Relaxed structures: Pm-3m HoHg(110) on R-3c GaF3(01-12)

4 cells of HoHg(110) on 3 of GaF3(01-12), with [1-10] along [01-1-1]; the film is strained by +0.6% and −1.0% in the plane and +0.5% along its normal. The learned potential PET-MAD placed the film on the substrate, for up to three pairs of terminations. DFT then relaxed up to 6 Å on each side of the interface, with the rest of the substrate held and the rest of the film rigid, and the same atoms of each slab alone.

The interface (108 F, 36 Ga, 20 Hg and 20 Ho atoms), relaxed in r2SCAN+rVV10:
184
Lattice="0 5.2051 0 -14.4874 0 0 0 0 48" pbc="T T F"
F -12.692 4.509 7.05
F -7.863 4.509 7.05
F -3.034 4.509 7.05
F -10.452 0.238 8.326
F -5.623 0.238 8.326
F -0.794 0.238 8.326
F -11 2.786 8.268
F -6.17 2.786 8.268
F -1.341 2.786 8.268
Ga -12.028 4.38 8.659
Ga -7.199 4.38 8.659
Ga -2.37 4.38 8.659
Ga -9.661 1.753 8.998
Ga -4.832 1.753 8.998
Ga -0.003 1.753 8.998
F -12.926 0.807 9.264
F -8.097 0.807 9.264
F -3.268 0.807 9.264
F -13.514 3.287 9.274
F -8.685 3.287 9.274
F -3.856 3.287 9.274
F -11.461 4.224 10.523
F -6.631 4.224 10.523
F -1.802 4.224 10.523
F -10.379 1.61 10.683
F -5.55 1.61 10.683
F -0.721 1.61 10.683
F -12.97 2.462 11.889
F -8.141 2.462 11.889
F -3.312 2.462 11.889
F -13.597 5.069 11.883
F -8.768 5.069 11.883
F -3.938 5.069 11.883
Ga -12.062 4.059 12.329
Ga -7.233 4.059 12.329
Ga -2.404 4.059 12.329
Ga -14.481 1.45 12.406
Ga -9.652 1.45 12.406
Ga -4.822 1.45 12.406
F -11.194 0.453 12.846
F -6.365 0.453 12.846
F -1.536 0.453 12.846
F -10.537 3.056 12.846
F -5.708 3.056 12.846
F -0.879 3.056 12.846
F -13.83 1.268 14.131
F -9.001 1.268 14.131
F -4.172 1.268 14.131
F -12.73 3.871 14.131
F -7.901 3.871 14.131
F -3.072 3.871 14.131
F -11.194 2.083 15.416
F -6.365 2.083 15.416
F -1.536 2.083 15.416
F -10.537 4.686 15.416
F -5.708 4.686 15.416
F -0.879 4.686 15.416
Ga -9.658 1.087 15.897
Ga -4.829 1.087 15.897
Ga 0 1.087 15.897
Ga -12.073 3.69 15.897
Ga -7.244 3.69 15.897
Ga -2.415 3.69 15.897
F -12.951 0.091 16.378
F -8.122 0.091 16.378
F -3.293 0.091 16.378
F -13.609 2.693 16.378
F -8.78 2.693 16.378
F -3.95 2.693 16.378
F -10.316 0.906 17.663
F -5.486 0.906 17.663
F -0.657 0.906 17.663
F -11.415 3.508 17.663
F -6.586 3.508 17.663
F -1.757 3.508 17.663
F -12.951 1.721 18.948
F -8.122 1.721 18.948
F -3.293 1.721 18.948
F -13.609 4.324 18.948
F -8.78 4.324 18.948
F -3.95 4.324 18.948
Ga -9.658 0.725 19.429
Ga -4.829 0.725 19.429
Ga 0 0.725 19.429
Ga -12.073 3.327 19.429
Ga -7.244 3.327 19.429
Ga -2.415 3.327 19.429
F -10.537 2.331 19.909
F -5.708 2.331 19.909
F -0.879 2.331 19.909
F -11.194 4.934 19.909
F -6.365 4.934 19.909
F -1.536 4.934 19.909
F -13.83 0.543 21.194
F -9.001 0.543 21.194
F -4.172 0.543 21.194
F -12.73 3.146 21.194
F -7.901 3.146 21.194
F -3.072 3.146 21.194
F -11.194 1.359 22.479
F -6.365 1.359 22.479
F -1.536 1.359 22.479
F -10.537 3.961 22.479
F -5.708 3.961 22.479
F -0.879 3.961 22.479
Ga -9.675 0.361 22.92
Ga -4.824 0.367 22.922
Ga -0.031 0.36 22.921
Ga -12.097 2.964 22.967
Ga -7.242 2.958 23.002
Ga -2.375 2.95 23.053
F -13.601 1.933 23.417
F -8.778 1.928 23.441
F -12.975 4.581 23.413
F -3.96 1.94 23.466
F -8.174 4.548 23.479
F -3.346 4.557 23.469
F -10.375 0.192 24.705
F -0.808 0.244 24.667
F -11.474 2.786 24.731
F -1.586 2.802 24.655
F -5.435 0.167 24.799
F -6.681 2.784 24.783
F -13.618 3.764 25.819
F -9.265 3.163 26.029
F -3.462 3.56 25.975
F -2.946 0.996 26.082
F -13.153 1.199 26.06
Ga -0.073 0.036 26.297
F -8.116 0.55 26.296
Ga -9.664 4.877 26.31
Ga -4.397 5.099 26.26
Ga -12.12 2.777 26.591
Ga -7.283 2.516 26.802
F -11.003 0.55 27.221
Ga -2.749 2.462 27.442
F -1.107 4.026 27.358
F -5.001 1.211 27.466
F -0.862 1.27 27.504
F -5.169 4.008 27.587
F -13.562 5.057 28.319
F -9.522 4.351 28.401
F -3 5.134 28.562
F -6.976 0.12 28.734
Ho -11.648 4.618 29.098
Ho -1.011 5.06 29.394
Ho -4.953 5.164 29.447
Hg -2.968 2.509 30.148
Hg -13.68 2.382 30.171
Ho -8.39 4.888 30.178
Hg -10.281 2.082 30.305
Hg -6.481 2.504 30.366
Hg -2.893 5.033 32.23
Hg -13.769 5.002 32.255
Ho -1.092 2.406 32.508
Hg -10.33 4.908 32.547
Hg -6.409 5.074 32.544
Ho -12.046 2.367 32.588
Ho -4.641 2.427 32.589
Ho -8.378 2.349 32.684
Hg -13.799 2.375 35.155
Hg -10.177 2.375 35.155
Hg -6.555 2.375 35.155
Hg -2.933 2.375 35.155
Ho -11.988 4.977 35.155
Ho -8.366 4.977 35.155
Ho -4.744 4.977 35.155
Ho -1.123 4.977 35.155
Ho -11.985 2.368 37.797
Ho -8.363 2.368 37.797
Ho -4.741 2.368 37.797
Ho -1.119 2.368 37.797
Hg -13.801 4.973 37.82
Hg -10.179 4.973 37.82
Hg -6.557 4.973 37.82
Hg -2.935 4.973 37.82
Ho -11.99 4.966 40.438
Ho -8.368 4.966 40.438
Ho -4.746 4.966 40.438
Ho -1.125 4.966 40.438
Hg -13.804 2.365 40.467
Hg -10.182 2.365 40.467
Hg -6.56 2.365 40.467
Hg -2.938 2.365 40.467

The strained slab of Pm-3m HoHg(110) alone (20 Hg and 20 Ho atoms), relaxed in r2SCAN+rVV10:
40
Lattice="0 5.2051 0 -14.4874 0 0 0 0 24" pbc="T T F"
Hg -13.65 2.442 6.914
Hg -10.027 2.442 6.914
Hg -6.406 2.442 6.914
Hg -2.784 2.442 6.914
Ho -11.839 5.045 6.855
Ho -8.217 5.045 6.856
Ho -4.595 5.045 6.855
Ho -0.973 5.045 6.855
Ho -11.838 2.443 9.443
Ho -8.216 2.443 9.444
Ho -4.595 2.443 9.443
Ho -0.973 2.443 9.443
Hg -13.65 5.045 9.408
Hg -10.028 5.045 9.408
Hg -6.406 5.045 9.407
Hg -2.784 5.045 9.407
Hg -13.65 2.444 12.006
Hg -10.028 2.444 12.006
Hg -6.406 2.444 12.006
Hg -2.784 2.444 12.006
Ho -11.839 5.046 12.006
Ho -8.217 5.046 12.006
Ho -4.595 5.046 12.006
Ho -0.973 5.046 12.006
Ho -11.835 2.437 14.648
Ho -8.213 2.437 14.648
Ho -4.592 2.437 14.648
Ho -0.97 2.437 14.648
Hg -13.652 5.042 14.671
Hg -10.03 5.042 14.671
Hg -6.408 5.042 14.671
Hg -2.786 5.042 14.671
Hg -13.654 2.434 17.317
Hg -10.032 2.434 17.317
Hg -6.41 2.434 17.317
Hg -2.789 2.434 17.317
Ho -11.841 5.036 17.288
Ho -8.219 5.036 17.288
Ho -4.597 5.036 17.288
Ho -0.975 5.036 17.288
